Relaxed surfaces of Pd2P3S (C2/c)

Miller indices refer to the conventional cell with roughly a = 25.0 Å, b = 5.8 Å, c = 5.8 Å, beta = 93.2°. A slab's termination, or an adsorbate's site, needn't be the most stable one. Unless it was free, the lattice is the bulk crystal's, which may come from another functional.

A (100) slab (12 P, 8 Pd and 4 S atoms), relaxed in r2SCAN+rVV10:
24
Lattice="5.7823 0 0 0 5.8006 0 0 0 24.1139" pbc="T T F"
S 5.007 0.786 7.127
S 0.775 3.686 7.127
Pd 1.46 1.451 7.648
Pd 4.323 4.351 7.648
P 3.638 2.162 8.008
P 2.144 5.062 8.008
P 3.613 1.831 10.196
P 2.169 4.731 10.196
Pd 1.449 2.566 10.59
Pd 4.333 5.466 10.59
P 0.718 0.401 10.969
P 5.064 3.301 10.969
P 0.718 0.025 13.145
P 5.064 2.925 13.145
Pd 4.333 0.761 13.524
Pd 1.449 3.661 13.524
P 2.169 1.495 13.917
P 3.613 4.396 13.917
P 2.144 1.165 16.106
P 3.638 4.065 16.106
Pd 4.323 1.875 16.466
Pd 1.46 4.776 16.466
S 0.775 2.54 16.987
S 5.007 5.441 16.987
